Relaxed structures: R-3m CuCrO2(1-102) on Fm-3m PbS(100)

2 cells of CuCrO2(1-102) on 2 of PbS(100), with [1-10-1] along [001]; the film is strained by +0.1% and −0.3% in the plane and +0.3% along its normal. The learned potential PET-MAD placed the film on the substrate, for up to three pairs of terminations. DFT then relaxed up to 6 Å on each side of the interface, with the rest of the substrate held and the rest of the film rigid, and the same atoms of each slab alone.

The interface (16 Cr, 16 Cu, 32 O, 16 Pb and 16 S atoms), relaxed in r2SCAN+rVV10:
96
Lattice="4.2033 4.2033 0 -4.2033 4.2033 0 0 0 56" pbc="T T F"
Pb -2.097 2.104 7.419
Pb -2.097 6.307 7.419
S 0.006 0.008 7.465
S 0.006 4.211 7.465
S -2.096 2.099 10.196
Pb -4.201 4.201 10.24
Pb 0.003 4.201 10.24
S -2.096 6.302 10.196
S 0 0 13.349
Pb -2.102 2.102 13.349
Pb 2.102 2.102 13.349
S 0 4.203 13.349
Pb 0 0 16.321
S -2.102 2.102 16.321
S 2.102 2.102 16.321
Pb 0 4.203 16.321
S 0 0 19.293
Pb -2.102 2.102 19.293
Pb 2.102 2.102 19.293
S 0 4.203 19.293
Pb 0 0 22.265
S -2.102 2.102 22.265
S 2.102 2.102 22.265
Pb 0 4.203 22.265
S 0.022 0.039 25.311
Pb -2.113 6.292 25.309
Pb 2.079 6.289 25.312
S -0.047 4.16 25.401
S 1.962 6.224 28.025
Pb 0.122 4.254 28.13
S 2.111 2.222 28.336
Pb -4.083 4.26 28.367
O -0.211 2.04 30.524
O -2.333 4.147 30.523
Cr 1.676 1.839 30.88
Cr -0.499 3.865 31.026
Cu 2.743 5.043 31.057
Cu 0.676 7.105 31.085
O 1.475 3.771 31.411
O -0.599 5.839 31.419
O 1.374 1.54 32.828
O -0.742 3.626 32.914
Cu 0.122 0.291 33.346
Cr 1.179 3.433 33.35
Cu -1.992 2.374 33.385
Cr -0.935 5.545 33.353
O 3.081 3.246 33.869
O 0.968 5.336 33.877
O 0.823 3.081 35.274
O -1.285 5.189 35.276
Cu -0.426 1.836 35.789
Cr 2.728 2.885 35.789
Cu -2.527 3.937 35.789
Cr 0.626 4.987 35.789
O 2.508 4.812 36.306
O 0.407 6.914 36.306
O 2.386 2.502 37.71
O 0.284 4.603 37.71
Cu 1.116 1.276 38.227
Cu -0.985 3.378 38.227
Cr 2.168 4.427 38.227
Cr 0.066 6.529 38.227
O 4.05 4.253 38.744
O 1.949 6.354 38.744
O 1.827 4.044 40.148
O -0.275 6.145 40.148
Cu 0.557 2.818 40.665
Cr 3.71 3.867 40.665
Cu -1.545 4.92 40.665
Cr 1.608 5.969 40.665
O -0.713 1.592 41.182
O -2.814 3.693 41.182
O 3.369 3.484 42.586
O 1.267 5.586 42.586
Cr -1.053 1.206 43.103
Cu 2.099 2.258 43.103
Cr -3.155 3.308 43.103
Cu -0.003 4.36 43.103
O 0.829 1.032 43.62
O -1.272 3.134 43.62
O 2.811 5.09 45.028
O 0.709 7.192 45.028
Cu 1.561 3.839 45.513
Cu -0.541 5.94 45.513
Cr 0.492 0.674 45.565
Cr -1.609 2.776 45.565
O 0.305 2.59 46.012
O -1.797 4.691 46.012
O 0.211 0.39 47.545
O -1.891 2.492 47.545
Cr 0.116 2.406 47.927
Cu 3.125 3.308 47.944
Cr -1.986 4.508 47.927
Cu 1.023 5.409 47.944
O 1.875 2.064 48.52
O -0.226 4.166 48.52

The strained slab of R-3m CuCrO2(1-102) alone (16 Cr, 16 Cu and 32 O atoms), relaxed in r2SCAN+rVV10:
64
Lattice="4.2033 4.2033 0 -4.2033 4.2033 0 0 0 32" pbc="T T F"
O -0.217 2.049 7.035
O -2.319 4.151 7.035
Cr 1.603 1.768 7.549
Cr -0.499 3.869 7.549
Cu 2.759 5.027 7.582
Cu 0.658 7.128 7.582
O 1.483 3.752 7.951
O -0.619 5.854 7.951
O 1.368 1.536 9.435
O -0.734 3.638 9.435
Cu 0.113 0.281 9.9
Cu -1.989 2.382 9.899
Cr 1.183 3.452 9.9
Cr -0.919 5.553 9.901
O 3.077 3.247 10.425
O 0.975 5.348 10.425
O 0.828 3.1 11.827
O -1.273 5.202 11.827
Cu -0.418 1.853 12.348
Cr 2.736 2.902 12.348
Cu -2.519 3.954 12.348
Cr 0.634 5.004 12.348
O 2.516 4.83 12.865
O 0.415 6.931 12.865
O 2.394 2.519 14.269
O 0.292 4.62 14.269
Cu 1.124 1.293 14.786
Cu -0.977 3.395 14.786
Cr 2.176 4.444 14.786
Cr 0.074 6.546 14.786
O 4.058 4.27 15.303
O 1.957 6.372 15.303
O 1.834 4.061 16.707
O -0.267 6.162 16.707
Cu 0.565 2.835 17.224
Cr 3.718 3.884 17.224
Cu -1.537 4.937 17.224
Cr 1.616 5.986 17.224
O -0.705 1.609 17.741
O -2.806 3.71 17.741
O 3.376 3.501 19.145
O 1.275 5.603 19.145
Cr -1.045 1.223 19.662
Cu 2.107 2.276 19.662
Cr -3.147 3.325 19.662
Cu 0.005 4.377 19.662
O 0.837 1.049 20.179
O -1.264 3.151 20.179
O 2.818 5.107 21.587
O 0.717 7.209 21.587
Cr 0.5 0.691 22.124
Cr -1.601 2.793 22.124
Cu 1.569 3.856 22.072
Cu -0.533 5.957 22.072
O 0.313 2.607 22.571
O -1.789 4.708 22.571
O 0.218 0.407 24.104
O -1.883 2.509 24.104
Cr 0.124 2.423 24.486
Cu 3.133 3.325 24.503
Cr -1.978 4.525 24.486
Cu 1.031 5.426 24.503
O 1.883 2.082 25.079
O -0.219 4.183 25.079
